Relaxed surfaces of Ti3N4Na2 (P-3m1)

Miller indices refer to the conventional cell with roughly a = 3.0 Å, c = 13.3 Å. A slab's termination, or an adsorbate's site, needn't be the most stable one. Unless it was free, the lattice is the bulk crystal's, which may come from another functional.

A (0001) slab (4 N, 2 Na and 3 Ti atoms), relaxed in r2SCAN:
9
Lattice="3.0272 0 0 -1.5136 2.6217 0 0 0 25.1537" pbc="T T F"
Na 1.514 0.874 7.432
N 0 0 9.067
Ti 0 1.748 10.056
N 1.514 0.874 11.37
Ti 0 0 12.577
N 0 1.748 13.784
Ti 1.514 0.874 15.097
N 0 0 16.086
Na 0 1.748 17.722

A (01-14) slab (20 N, 10 Na and 15 Ti atoms), relaxed in r2SCAN:
45
Lattice="3.0272 0 0 0 17.2834 0 0 0 23.8685" pbc="T T F"
Na 1.514 4.265 7.103
Na 1.514 9.713 7.204
N 0 2.568 7.683
N 0 11.489 7.663
N 0 17.071 7.845
Ti 1.514 1.303 7.905
Ti 1.514 12.619 8.01
N 0 14.272 7.968
Ti 1.514 15.64 8.059
Na 0 6.225 9.302
Ti 0 3.099 9.676
N 1.514 4.357 9.66
N 1.514 1.442 9.846
Na 0 10.855 10.017
N 1.514 12.795 9.958
N 1.514 15.697 10.021
Ti 0 17.222 10.004
Ti 0 14.112 10.146
Na 1.514 7.935 11.51
Ti 1.514 4.712 11.709
N 0 6.033 11.749
N 0 3.118 11.786
Ti 1.514 1.591 11.934
N 0 0.063 12.082
N 0 14.432 12.119
Ti 1.514 15.752 12.159
Na 1.514 12.53 12.359
Ti 0 6.352 13.722
N 1.514 4.767 13.848
Ti 0 3.243 13.864
N 1.514 7.67 13.911
Na 0 9.61 13.852
N 1.514 1.739 14.022
Ti 0 0.082 14.193
N 1.514 16.108 14.209
Na 0 14.24 14.566
Ti 1.514 4.824 15.81
N 0 6.193 15.9
Ti 1.514 7.846 15.858
Ti 1.514 1.878 15.964
N 0 3.393 16.023
N 0 0.613 16.186
N 0 8.976 16.206
Na 1.514 10.752 16.664
Na 1.514 16.2 16.765
